Relaxed surfaces of ZnFe2O4 (Fd-3m)

Miller indices refer to the conventional cell with roughly a = 8.4 Å. A slab's termination, or an adsorbate's site, needn't be the most stable one. Unless it was free, the lattice is the bulk crystal's, which may come from another functional.

A (100) slab with H2O added as an adsorbate (Fe16H2O33Zn8), relaxed in r2SCAN+U with the first 15 atoms held:
59
Lattice="8.4432 0 0 0 8.4432 0 0 0 22.5994" pbc="T T F"
Zn 3.159 1.053 6.561
O 8.349 0.167 6.813
O 6.41 1.949 6.816
O 1.926 2.288 6.823
O 4.049 4.311 6.816
O 2.267 6.249 6.813
O 4.395 8.263 6.802
Fe 8.314 2.116 6.989
O 0.15 4.066 7.016
Fe 2.099 4.346 6.989
Fe 4.218 6.215 6.988
O 6.17 6.49 7.017
Fe 6.445 8.441 6.988
Zn 5.271 3.171 7.804
Zn 1.046 7.389 7.799
Fe 8.408 4.249 8.925
Fe 6.353 6.304 8.921
O 2.213 0.108 9.029
O 4.104 2 9.021
O 0.095 2.189 8.954
O 2.025 4.121 8.955
O 4.291 6.435 8.955
O 6.22 8.365 8.956
Fe 2.077 2.134 9.097
O 6.394 4.294 9.059
O 8.369 6.267 9.056
Fe 4.23 8.42 9.075
Zn 7.388 1.053 10.039
Zn 3.155 5.277 10.039
O 8.357 4.318 11.039
O 4.134 0.078 11.055
O 2.188 2.037 11.076
Fe 4.215 2.104 11.147
O 6.247 2.204 11.137
O 4.307 4.148 11.147
Fe 6.349 4.23 11.081
O 6.418 6.25 11.054
Fe 8.435 6.323 11.065
O 0.085 8.345 11.144
Fe 2.117 0.017 11.184
O 2.025 6.41 11.172
Zn 5.322 7.461 12.201
Zn 1.043 3.2 12.302
Fe 8.436 0.11 13.101
Fe 6.37 2.046 13.102
O 4.395 2.254 13.089
Fe 4.135 4.151 13.093
Fe 2.106 6.307 13.126
O 1.934 8.249 13.116
O 6.194 4.114 13.154
O 0.095 6.436 13.19
O 6.491 0.111 13.301
O 8.301 2.02 13.28
O 2.245 4.391 13.286
O 4.157 6.241 13.374
Zn 7.062 5.602 13.981
H 4.7 6.335 14.258
O 5.828 6.21 15.255
H 6.031 7.107 15.537

A (100) slab with NH3 added as an adsorbate (Fe16H3NO32Zn8), relaxed in r2SCAN+U with the first 15 atoms held:
60
Lattice="8.4432 0 0 0 8.4432 0 0 0 22.5994" pbc="T T F"
Zn 3.159 1.053 6.561
O 8.349 0.167 6.813
O 6.41 1.949 6.816
O 1.926 2.288 6.823
O 4.049 4.311 6.816
O 2.267 6.249 6.813
O 4.395 8.263 6.802
Fe 8.314 2.116 6.989
O 0.15 4.066 7.016
Fe 2.099 4.346 6.989
Fe 4.218 6.215 6.988
O 6.17 6.49 7.017
Fe 6.445 8.441 6.988
Zn 5.271 3.171 7.804
Zn 1.046 7.389 7.799
Fe 8.41 4.25 8.923
Fe 6.351 6.309 8.924
O 2.215 0.112 9.023
O 4.104 2.001 9.025
O 0.094 2.192 8.954
O 2.024 4.122 8.954
O 4.295 6.439 8.955
O 6.221 8.364 8.955
Fe 2.08 2.136 9.094
O 6.393 4.295 9.057
O 8.365 6.267 9.056
Fe 4.234 8.425 9.085
Zn 7.382 1.058 10.034
Zn 3.159 5.278 10.034
O 8.346 4.314 11.043
O 4.137 0.079 11.065
O 2.178 2.038 11.074
O 6.243 2.199 11.144
O 4.309 4.14 11.136
Fe 6.338 4.221 11.064
O 6.419 6.241 11.076
Fe 8.439 6.322 11.063
O 2.018 6.416 11.144
O 0.076 8.35 11.136
Fe 2.114 0.016 11.171
Fe 4.2 2.102 11.171
Zn 1.027 3.189 12.301
Zn 5.256 7.405 12.254
Fe 0.003 0.106 13.082
Fe 6.345 2.026 13.098
O 4.392 2.274 13.103
Fe 4.11 4.212 13.082
Fe 2.189 6.315 13.098
O 1.942 8.268 13.102
O 6.192 4.095 13.186
O 0.122 6.468 13.187
O 6.475 0.086 13.346
O 8.281 2.01 13.295
O 2.206 4.379 13.295
O 4.13 6.185 13.346
Zn 7.109 5.551 13.865
H 5.131 6.387 15.032
H 6.287 7.521 15.087
N 6.104 6.541 15.322
H 6.222 6.374 16.312
